Relaxed structures from a DFT study of NH adsorbed on Al/Sc-terminated Al3Sc(111)

They can include metastable forms and reference structures, such as a clean host or a free molecule. Learned potentials proposed many of the starting structures, and made any amorphous part.

A slab (Al48HNSc16), relaxed in rev-vdW-DF2 with the first 32 atoms held:
66
Lattice="11.5808 0 0 -5.7904 10.0292 0 0 0 22.5" pbc="T T F"
Sc 0 0 6
Al 2.895 0 6
Sc 5.79 0 6
Al 8.686 0 6
Al -1.448 2.507 6
Al 1.448 2.507 6
Al 4.343 2.507 6
Al 7.238 2.507 6
Sc -2.895 5.015 6
Al 0 5.015 6
Sc 2.895 5.015 6
Al 5.79 5.015 6
Al -4.343 7.522 6
Al -1.448 7.522 6
Al 1.448 7.522 6
Al 4.343 7.522 6
Al 1.448 0.836 8.364
Al 4.343 0.836 8.364
Al 7.238 0.836 8.364
Al 10.133 0.836 8.364
Sc 0 3.343 8.364
Al 2.895 3.343 8.364
Sc 5.79 3.343 8.364
Al 8.686 3.343 8.364
Al -1.448 5.85 8.364
Al 1.448 5.85 8.364
Al 4.343 5.85 8.364
Al 7.238 5.85 8.364
Sc -2.895 8.358 8.364
Al 0 8.358 8.364
Sc 2.895 8.358 8.364
Al 5.79 8.358 8.364
Sc -0.003 6.672 10.728
Sc 5.785 6.704 10.704
Al -4.327 9.185 10.749
Al -1.464 9.169 10.748
Al 1.451 9.173 10.742
Al -0.004 1.71 10.775
Sc 2.915 1.674 10.766
Al 5.785 1.712 10.75
Sc 8.658 1.674 10.763
Al -1.439 4.158 10.774
Al 1.427 4.156 10.777
Al 4.372 4.187 10.755
Al 7.196 4.183 10.759
Al -2.895 6.736 10.768
Al 2.887 6.735 10.77
Al 4.317 9.185 10.753
Sc -0.002 0.003 13.052
Sc 5.787 0.037 13.104
Sc -2.894 5.039 13.05
Sc 2.891 5.039 13.052
Al -2.947 9.934 13.134
Al 2.939 9.93 13.125
Al 5.784 5.075 13.213
Al -4.33 7.536 13.242
Al -1.441 2.543 13.285
Al 1.442 2.529 13.297
Al 4.302 2.622 13.27
Al 7.281 2.617 13.281
Al -0.009 5.005 13.285
Al -1.465 7.524 13.276
Al 1.463 7.531 13.265
Al 4.331 7.534 13.251
N 5.787 1.818 14.217
H 5.784 1.96 15.233

A slab (Al48HNSc16), relaxed in rev-vdW-DF2 with the first 32 atoms held:
66
Lattice="11.5808 0 0 -5.7904 10.0292 0 0 0 22.5" pbc="T T F"
Sc 0 0 6
Al 2.895 0 6
Sc 5.79 0 6
Al 8.686 0 6
Al -1.448 2.507 6
Al 1.448 2.507 6
Al 4.343 2.507 6
Al 7.238 2.507 6
Sc -2.895 5.015 6
Al 0 5.015 6
Sc 2.895 5.015 6
Al 5.79 5.015 6
Al -4.343 7.522 6
Al -1.448 7.522 6
Al 1.448 7.522 6
Al 4.343 7.522 6
Al 1.448 0.836 8.364
Al 4.343 0.836 8.364
Al 7.238 0.836 8.364
Al 10.133 0.836 8.364
Sc 0 3.343 8.364
Al 2.895 3.343 8.364
Sc 5.79 3.343 8.364
Al 8.686 3.343 8.364
Al -1.448 5.85 8.364
Al 1.448 5.85 8.364
Al 4.343 5.85 8.364
Al 7.238 5.85 8.364
Sc -2.895 8.358 8.364
Al 0 8.358 8.364
Sc 2.895 8.358 8.364
Al 5.79 8.358 8.364
Sc 2.901 1.669 10.7
Sc 8.67 1.681 10.73
Al -1.439 4.181 10.729
Sc 5.795 6.682 10.7
Al 1.45 9.185 10.729
Al -0.018 1.711 10.824
Al 5.782 1.702 10.753
Al 1.426 4.16 10.766
Al 4.378 4.158 10.752
Al 7.208 4.171 10.753
Al -2.899 6.73 10.768
Sc 0.004 6.684 10.778
Al 2.901 6.714 10.766
Al -4.334 9.188 10.772
Al -1.488 9.175 10.768
Al 4.3 9.189 10.824
Sc -2.891 5.015 13.035
Sc 2.909 5.006 13.044
Sc 0.002 10.025 13.035
Sc 0.001 -0.001 13.153
Al 1.522 2.528 13.182
Al 4.373 2.518 13.236
Al 7.181 2.54 13.172
Al 5.796 4.983 13.236
Al 4.362 7.447 13.182
Al -1.474 2.562 13.308
Al 0 4.938 13.277
Al -4.304 7.517 13.255
Al -1.461 7.53 13.284
Al 1.513 7.56 13.277
Al -2.872 9.998 13.255
Al 2.835 10.024 13.308
N 10.031 0.894 14.271
H 10.024 0.899 15.298
